Relaxed structures: Pm-3m NiAl(110) on C2/c ZrMo2O8(001)

4 cells of NiAl(110) on 1 of ZrMo2O8(001), with [1-1-2] along [1-10]; the film is strained by +0.4% and −2.8% in the plane and +0.2% along its normal. The learned potential PET-MAD placed the film on the substrate, for up to three pairs of terminations. DFT then relaxed up to 6 Å on each side of the interface, with the rest of the substrate held and the rest of the film rigid, and the same atoms of each slab alone.

The interface (24 Al, 12 Mo, 24 Ni, 48 O and 6 Zr atoms), relaxed in r2SCAN+rVV10:
114
Lattice="6.9537 0 0 2.5202 6.481 0 0 0 43.2" pbc="T T F"
O 4.474 0.001 6.546
O 7.08 1.477 6.715
O 8.525 4.081 7.332
O 5.857 3.843 7.499
O 4.037 5.753 7.518
Mo 7.239 2.905 7.814
Zr 8.943 6.142 7.783
Mo 5.728 6.415 7.793
O 2.803 1.538 8.171
O 6.605 1.325 9.032
O 7.09 5.941 8.986
O 7.4 3.368 9.766
O 2.419 5.29 9.804
O 3.978 3.043 10.402
O 5.205 5.462 10.592
Mo 6.64 1.821 10.923
Mo 3.69 4.602 10.96
Zr 7.308 5.13 10.955
O 5.271 0.741 11.22
O 0.993 0.944 11.521
O 6.466 3.333 12.01
O 2.004 4.552 12.123
O 4.188 4.441 12.898
O 6.68 5.66 13.011
O 2.688 1.522 13.56
O 5.378 1.754 13.832
Mo 2.485 4.364 14.038
Mo 4.015 0.654 14.136
Zr 5.841 3.804 14.088
O 7.919 3.492 14.343
O 9.11 5.916 14.614
O 3.807 3.694 15.164
O 5.846 5.575 15.277
O 4.014 1.17 16.052
O 6.053 3.051 16.165
O 0.75 0.829 16.715
O 1.94 3.253 16.986
Zr 4.019 2.941 17.242
Mo 5.845 6.091 17.193
Mo 7.375 2.381 17.291
O 4.482 4.991 17.497
O 7.172 5.223 17.769
O 3.18 1.085 18.318
O 5.671 2.304 18.431
O 0.902 2.193 19.206
O 3.394 3.412 19.319
O 8.886 5.67 19.997
Mo 6.134 2.099 20.326
O 4.648 5.971 20.318
Zr 2.563 1.54 20.363
Mo 3.278 4.822 20.541
O 4.62 1.218 20.688
O 5.84 3.62 20.993
O 0.545 1.394 21.408
O 2.696 3.204 21.659
O 3.131 5.324 22.529
O 2.714 0.757 22.988
O 5.564 0.633 23.333
Zr 0.63 0.819 23.419
Mo 2.634 3.735 23.579
O 1.074 2.728 23.751
Mo 4.032 0.144 24.096
O 6.365 4.867 24.089
O 4.106 3.032 24.265
O 8.743 4.725 25.14
O 3.764 6.48 25.254
Al 6.921 4.363 25.82
Al 4.468 2.804 26.114
Al 9.219 6.081 26.349
Ni 4.36 0.425 26.46
Al 2.051 1.181 26.466
Ni 6.689 2.09 26.65
Ni 2.175 3.536 26.658
Ni 4.72 5.19 26.656
Ni 3.302 2.066 28.408
Ni 5.651 3.693 28.426
Ni 7.987 5.271 28.39
Ni 0.863 0.403 28.478
Al 5.539 1.222 28.501
Al 7.922 2.841 28.534
Al 3.35 4.478 28.493
Al 5.734 6.123 28.528
Ni 4.367 0.44 30.518
Al 2.081 1.245 30.5
Ni 6.726 2.049 30.499
Al 4.45 2.869 30.487
Ni 2.159 3.667 30.512
Al 6.817 4.484 30.491
Ni 4.515 5.299 30.509
Al 9.166 6.088 30.5
Ni 0.896 0.426 32.541
Al 5.556 1.236 32.534
Ni 3.264 2.046 32.541
Al 7.925 2.856 32.534
Ni 5.633 3.666 32.541
Al 3.34 4.476 32.534
Ni 8.001 5.287 32.541
Al 5.708 6.096 32.534
Ni 4.372 0.426 34.512
Ni 6.741 2.046 34.512
Ni 2.155 3.667 34.512
Ni 4.524 5.287 34.512
Al 2.079 1.236 34.566
Al 4.448 2.856 34.566
Al 6.816 4.477 34.566
Al 9.185 6.097 34.566
Ni 0.896 0.427 36.488
Ni 3.265 2.047 36.488
Ni 5.633 3.667 36.488
Ni 8.002 5.288 36.488
Al 5.558 1.238 36.652
Al 7.926 2.858 36.652
Al 3.341 4.479 36.652
Al 5.709 6.099 36.652

The slab of C2/c ZrMo2O8(001) alone (12 Mo, 48 O and 6 Zr atoms), relaxed in r2SCAN+rVV10:
66
Lattice="6.9537 0 0 2.5202 6.481 0 0 0 32" pbc="T T F"
O 4.474 0.001 6.883
O 7.08 1.477 7.051
O 8.525 4.081 7.669
O 5.857 3.843 7.835
O 4.037 5.753 7.854
Zr 8.943 6.142 8.119
Mo 5.728 6.415 8.129
Mo 7.239 2.905 8.15
O 2.803 1.538 8.507
O 7.09 5.941 9.322
O 6.605 1.325 9.369
O 7.4 3.368 10.102
O 2.419 5.29 10.141
O 3.978 3.043 10.738
O 5.205 5.462 10.928
Mo 6.64 1.821 11.259
Mo 3.69 4.602 11.296
Zr 7.308 5.13 11.291
O 5.271 0.741 11.556
O 0.993 0.944 11.857
O 6.466 3.333 12.346
O 2.004 4.552 12.459
O 4.188 4.441 13.234
O 6.68 5.66 13.347
O 2.688 1.522 13.897
O 5.378 1.754 14.168
Zr 5.841 3.804 14.424
Mo 2.485 4.364 14.374
Mo 4.015 0.654 14.473
O 7.919 3.492 14.679
O 9.11 5.916 14.951
O 3.807 3.694 15.5
O 5.846 5.575 15.613
O 4.014 1.17 16.388
O 6.053 3.051 16.501
O 0.75 0.829 17.051
O 1.94 3.253 17.322
Mo 5.845 6.091 17.529
Mo 7.375 2.381 17.627
Zr 4.019 2.941 17.578
O 4.482 4.991 17.834
O 7.172 5.223 18.105
O 3.18 1.085 18.654
O 5.671 2.304 18.767
O 0.902 2.193 19.543
O 3.394 3.412 19.655
O 8.845 5.789 20.165
O 4.567 6.012 20.428
Zr 2.561 1.594 20.706
Mo 6.178 2.156 20.702
Mo 3.209 4.917 20.745
O 4.657 1.302 21.067
O 5.885 3.721 21.244
O 7.434 1.461 21.862
O 2.46 3.37 21.896
O 3.265 5.421 22.633
O 2.781 0.777 22.668
O 7.065 5.187 23.508
Mo 2.621 3.84 23.841
Mo 4.127 0.31 23.87
Zr 0.903 0.612 23.883
O 5.813 0.98 24.119
O 4.006 2.92 24.172
O 1.338 2.655 24.319
O 2.767 5.265 24.946
O 2.87 0.26 25.12

The strained slab of Pm-3m NiAl(110) alone (24 Al and 24 Ni atoms), relaxed in r2SCAN+rVV10:
48
Lattice="6.9537 0 0 2.5202 6.481 0 0 0 24" pbc="T T F"
Al 2.08 1.256 6.825
Al 4.449 2.876 6.825
Al 6.817 4.496 6.825
Al 9.185 6.117 6.825
Ni 4.373 0.446 7.045
Ni 6.741 2.066 7.045
Ni 2.156 3.686 7.045
Ni 4.524 5.306 7.045
Al 5.557 1.256 8.948
Al 7.925 2.876 8.948
Al 3.34 4.496 8.948
Al 5.709 6.116 8.948
Ni 0.896 0.446 8.97
Ni 3.264 2.066 8.97
Ni 5.633 3.686 8.97
Ni 8.001 5.306 8.97
Ni 4.373 0.445 10.968
Al 2.08 1.256 10.982
Ni 6.741 2.066 10.968
Al 4.449 2.876 10.982
Ni 2.156 3.686 10.968
Al 6.817 4.496 10.982
Ni 4.524 5.306 10.968
Al 9.185 6.116 10.982
Ni 0.896 0.446 13.011
Al 5.556 1.255 13.004
Ni 3.264 2.066 13.011
Al 7.925 2.876 13.004
Ni 5.633 3.686 13.011
Al 3.34 4.496 13.004
Ni 8.001 5.306 13.011
Al 5.708 6.116 13.004
Ni 4.372 0.446 14.982
Al 2.079 1.256 15.036
Ni 6.741 2.066 14.982
Al 4.448 2.876 15.036
Ni 2.156 3.686 14.982
Al 6.816 4.496 15.036
Ni 4.524 5.306 14.982
Al 9.185 6.117 15.036
Ni 0.896 0.447 16.958
Ni 3.265 2.067 16.958
Ni 5.633 3.687 16.958
Ni 8.002 5.308 16.958
Al 5.558 1.258 17.122
Al 7.926 2.878 17.122
Al 3.341 4.498 17.122
Al 5.709 6.119 17.122
